Relaxed crystal structures

CsMnSbSe3 (Cmc21), relaxed in r2SCAN+rVV10:
{"group": "Cmc2_1", "cell": {"a": 4.171, "b": 15.734, "c": 11.2}, "sites": [["Cs", "4a", 0, 0.238, 0], ["Mn", "4a", 0, 0.0439, 0.5005], ["Sb", "4a", 0, 0.499, 0.2522], ["Se", "4a", 0, 0.1219, 0.6957], ["Se", "4a", 0, 0.1223, 0.306], ["Se", "4a", 0, 0.45, 0.4812]]}

CsFe2Se3 (Cmcm), relaxed in r2SCAN+rVV10:
{"group": "Cmcm", "cell": {"a": 9.71, "b": 11.844, "c": 5.734}, "sites": [["Cs", "4c", 0.5, 0.1627, 0.25], ["Fe", "8e", 0.3615, 0.5, 0], ["Se", "4c", 0.5, 0.6225, 0.25], ["Se", "8g", 0.2295, 0.3874, 0.25]]}

Cs2CoSe2 (Ibam), relaxed in r2SCAN+rVV10:
{"group": "Ibam", "cell": {"a": 7.379, "b": 14.222, "c": 6.528}, "sites": [["Cs", "8j", 0.1644, 0.3513, 0], ["Co", "4a", 0, 0, 0.25], ["Se", "8j", 0.1697, 0.0935, 0]]}

CsFeSe2 (I-4m2), relaxed in r2SCAN+rVV10:
{"group": "I-4m2", "cell": {"a": 3.966, "c": 14.546}, "sites": [["Cs", "2a", 0, 0, 0], ["Fe", "2c", 0, 0.5, 0.25], ["Se", "4e", 0, 0, 0.3408]]}

CsFeSeS (C2/m), relaxed in r2SCAN+rVV10:
{"group": "C2/m", "cell": {"a": 13.726, "b": 5.568, "c": 7.237, "beta": 121.03}, "sites": [["Cs", "4i", 0.1761, 0.5, 0.673], ["Fe", "4g", 0, 0.255, 0], ["Se", "4i", 0.0007, 0, 0.2603], ["S", "4i", 0.1498, 0.5, 0.1457]]}

CsTlFe2Se4 (Cm), relaxed in r2SCAN+rVV10:
{"group": "Cm", "cell": {"a": 12.254, "b": 5.576, "c": 7.337, "beta": 114.62}, "sites": [["Cs", "2a", 0.175, 0.5, 0.635], ["Tl", "2a", 0.8178, 0.5, 0.3413], ["Fe", "4b", 0.0171, 0.2497, 0.0269], ["Se", "2a", 0.0357, 0, 0.2963], ["Se", "2a", 0.9989, 0, 0.7585], ["Se", "2a", 0.1887, 0.5, 0.1287], ["Se", "2a", 0.8484, 0.5, 0.9373]]}

CsFe2TeSe2 (Cmcm), relaxed in r2SCAN+rVV10:
{"group": "Cmcm", "cell": {"a": 9.587, "b": 12.325, "c": 5.914}, "sites": [["Cs", "4c", 0.5, 0.1601, 0.25], ["Fe", "8e", 0.3568, 0.5, 0], ["Te", "4c", 0.5, 0.6357, 0.25], ["Se", "8g", 0.2241, 0.3946, 0.25]]}

CsZnFeSe3 (Ama2), relaxed in r2SCAN+rVV10:
{"group": "Ama2", "cell": {"a": 5.737, "b": 11.859, "c": 10.006}, "sites": [["Cs", "4b", 0.25, 0.6616, 0.5], ["Fe", "4a", 0, 0, 0.3623], ["Zn", "4a", 0, 0, 0.6738], ["Se", "4b", 0.25, 0.1156, 0.4986], ["Se", "4b", 0.25, 0.8893, 0.2344], ["Se", "4b", 0.25, 0.8683, 0.776]]}

CsFe2TeSe2 (Cmcm), relaxed in r2SCANh:
{"group": "Cmcm", "cell": {"a": 9.766, "b": 12.702, "c": 6.028}, "sites": [["Cs", "4c", 0.5, 0.1613, 0.25], ["Fe", "8e", 0.3562, 0.5, 0], ["Te", "4c", 0.5, 0.6313, 0.25], ["Se", "8g", 0.2263, 0.3979, 0.25]]}
